Relaxed surfaces of Hf4O (P-3m1)

Miller indices refer to the conventional cell with roughly a = 3.2 Å, c = 10.1 Å. A slab's termination, or an adsorbate's site, needn't be the most stable one. Unless it was free, the lattice is the bulk crystal's, which may come from another functional.

A (0001) slab (16 Hf and 4 O atoms), relaxed in PBEsol:
20
Lattice="3.1879 0 0 0 5.5216 0 0 0 35.2765" pbc="T T F"
O 0 0.111 7.857
Hf 1.594 4.658 8.712
Hf 0 1.837 8.956
Hf 1.594 0.882 11.308
Hf 0 3.722 11.272
Hf 1.594 4.583 13.835
Hf 0 1.85 13.865
Hf 1.594 0.914 16.283
Hf 0 3.682 16.304
O 0 0.043 17.645
O 1.594 2.717 17.632
Hf 0 1.846 18.994
Hf 1.594 4.601 18.973
Hf 1.594 0.911 21.412
Hf 0 3.7 21.441
Hf 0 1.879 23.969
Hf 1.594 4.561 24.005
Hf 1.594 0.924 26.321
Hf 0 3.625 26.565
O 1.594 2.65 27.419

A (0001) slab (8 Hf and 2 O atoms), relaxed in PBEsol with the first 5 atoms held:
10
Lattice="3.1879 0 0 -1.594 2.7608 0 0 0 33.9349" pbc="T T F"
Hf 0 1.841 13.853
Hf 1.594 0.92 16.297
O 0 0 17.638
Hf 0 1.841 18.98
Hf 1.594 0.92 21.423
O 0 0 7.826
Hf 0 1.841 8.735
Hf 1.594 0.92 11.341
Hf 0 1.841 24.02
Hf 1.594 0.92 26.347
